Relaxed surfaces of Tl2ThTe3 (P21/m)

Miller indices refer to the conventional cell with roughly a = 8.5 Å, b = 4.6 Å, c = 11.6 Å, beta = 92.5°. A slab's termination, or an adsorbate's site, needn't be the most stable one. Unless it was free, the lattice is the bulk crystal's, which may come from another functional.

A (001) slab (6 Te, 2 Th and 4 Tl atoms), relaxed in r2SCAN+rVV10:
12
Lattice="4.5588 0 0 0 8.5314 0 0 0 27.0866" pbc="T T F"
Tl 3.419 2.401 8.038
Te 1.14 1.103 9.879
Te 3.419 5.017 9.933
Th 1.14 3.656 11.547
Tl 3.419 7.99 11.633
Te 3.419 2.437 13.443
Te 1.14 6.094 13.644
Tl 1.14 0.541 15.454
Th 3.419 4.876 15.54
Te 1.14 3.514 17.154
Te 3.419 7.428 17.208
Tl 1.14 6.13 19.049

A (100) slab (12 Te, 4 Th and 8 Tl atoms), relaxed in r2SCAN+rVV10:
24
Lattice="4.5588 0 0 0 11.5231 0 0 0 33.8485" pbc="T T F"
Tl 3.419 1.923 8.052
Te 1.14 3.761 9.307
Tl 3.419 5.874 10.605
Te 3.419 0.232 10.813
Th 1.14 2.159 11.904
Te 1.14 8.114 12.124
Te 3.419 3.874 13.207
Th 3.419 9.805 13.37
Te 1.14 0.237 14.466
Tl 1.14 6.177 14.891
Te 3.419 8.313 16.013
Tl 3.419 2.344 16.349
Tl 1.14 10.145 17.499
Te 1.14 4.176 17.836
Tl 3.419 6.313 18.957
Te 3.419 0.729 19.383
Th 1.14 2.684 20.479
Te 1.14 8.615 20.641
Te 3.419 4.376 21.724
Th 3.419 10.33 21.944
Te 1.14 0.734 23.036
Tl 1.14 6.616 23.244
Te 3.419 8.728 24.542
Tl 1.14 10.566 25.797

A (10-1) slab (12 Te, 4 Th and 8 Tl atoms), relaxed in r2SCAN+rVV10:
24
Lattice="4.5588 0 0 0 13.9439 0 0 0 28.36" pbc="T T F"
Te 1.14 9.043 8.023
Tl 3.419 1.78 8.066
Tl 1.14 5.937 9.007
Te 3.419 12.689 9.211
Th 3.419 9.562 9.997
Te 1.14 2.417 10.206
Te 3.419 6.719 11.161
Th 1.14 13.49 11.263
Te 1.14 10.421 12.12
Tl 3.419 3.42 12.441
Te 3.419 0.122 13.336
Tl 1.14 7.276 13.542
Tl 3.419 10.971 14.818
Te 1.14 4.181 15.024
Tl 1.14 0.883 15.919
Te 3.419 7.826 16.24
Th 3.419 4.757 17.097
Te 1.14 11.527 17.199
Te 3.419 1.885 18.154
Th 1.14 8.685 18.363
Te 1.14 5.557 19.149
Tl 3.419 12.309 19.353
Tl 1.14 2.522 20.294
Te 3.419 9.204 20.337

A (20-1) slab (18 Te, 6 Th and 12 Tl atoms), relaxed in r2SCAN+rVV10:
36
Lattice="4.5588 0 0 0 24.1174 0 0 0 31.6953" pbc="T T F"
Tl 3.419 1.951 8.073
Te 1.14 3.216 9.91
Te 1.14 19.699 9.995
Te 3.419 23.52 10.068
Th 3.419 20.769 11.738
Th 1.14 0.796 11.765
Tl 3.419 4.754 11.841
Tl 1.14 17.009 11.826
Tl 3.419 12.718 12.131
Te 1.14 22.225 13.508
Te 3.419 1.963 13.589
Te 3.419 18.379 13.66
Te 1.14 13.959 13.978
Te 1.14 6.299 14.054
Te 3.419 10.165 14.13
Th 3.419 7.448 15.821
Tl 3.419 15.545 15.824
Tl 1.14 19.599 15.759
Tl 1.14 3.46 15.871
Th 1.14 11.556 15.874
Tl 3.419 23.524 15.936
Te 1.14 8.84 17.565
Te 3.419 12.705 17.642
Te 3.419 5.046 17.717
Te 1.14 0.626 18.035
Te 1.14 17.042 18.107
Te 3.419 20.897 18.187
Tl 1.14 6.286 19.564
Tl 3.419 1.995 19.87
Tl 1.14 14.251 19.854
Th 3.419 18.209 19.93
Th 1.14 22.353 19.958
Te 1.14 19.603 21.627
Te 3.419 23.423 21.7
Te 3.419 15.789 21.785
Tl 1.14 17.053 23.622

A (10-2) slab (18 Te, 6 Th and 12 Tl atoms), relaxed in r2SCAN+rVV10:
36
Lattice="4.5588 0 0 0 20.0413 0 0 0 32.6338" pbc="T T F"
Tl 1.14 4.863 8.056
Te 1.14 8.065 8.094
Th 3.419 7.912 10.142
Te 3.419 4.876 10.322
Tl 3.419 14.379 10.446
Te 3.419 11.143 10.471
Te 1.14 8.028 12.427
Tl 1.14 4.561 12.664
Th 1.14 11.189 12.671
Te 1.14 14.255 12.681
Tl 1.14 17.9 12.78
Te 1.14 1.176 12.9
Te 3.419 11.008 14.816
Th 3.419 0.979 14.981
Tl 3.419 7.596 15.12
Tl 3.419 14.405 15.134
Te 3.419 17.944 15.067
Te 3.419 4.143 15.404
Te 1.14 1.011 17.23
Tl 1.14 10.79 17.5
Tl 1.14 17.599 17.514
Te 1.14 7.251 17.567
Th 1.14 4.176 17.653
Te 1.14 14.187 17.818
Te 3.419 3.978 19.734
Tl 3.419 7.295 19.854
Tl 3.419 0.593 19.969
Te 3.419 10.941 19.953
Th 3.419 14.007 19.963
Te 3.419 17.167 20.206
Tl 1.14 10.816 22.188
Te 1.14 14.053 22.163
Te 1.14 0.278 22.312
Th 1.14 17.284 22.492
Te 3.419 17.131 24.54
Tl 3.419 0.291 24.578

A (101) slab (12 Te, 4 Th and 8 Tl atoms), relaxed in r2SCAN+rVV10:
24
Lattice="4.5588 0 0 0 14.7207 0 0 0 32.3957" pbc="T T F"
Tl 3.419 0.203 8.056
Te 1.14 12.638 8.181
Tl 3.419 10.389 8.383
Te 3.419 0.378 11.209
Th 1.14 12.973 11.267
Te 3.419 10.765 11.553
Tl 3.419 5.89 14.331
Te 1.14 13.031 14.434
Tl 3.419 1.167 14.585
Te 1.14 3.499 14.606
Te 1.14 8.716 14.814
Th 3.419 10.805 14.804
Th 1.14 3.916 17.591
Te 3.419 6.005 17.582
Te 3.419 11.221 17.79
Tl 1.14 13.553 17.811
Te 3.419 1.69 17.962
Tl 1.14 8.831 18.065
Te 1.14 3.955 20.843
Th 3.419 1.748 21.129
Te 1.14 14.343 21.187
Tl 1.14 4.332 24.013
Te 3.419 2.083 24.214
Tl 1.14 14.518 24.34
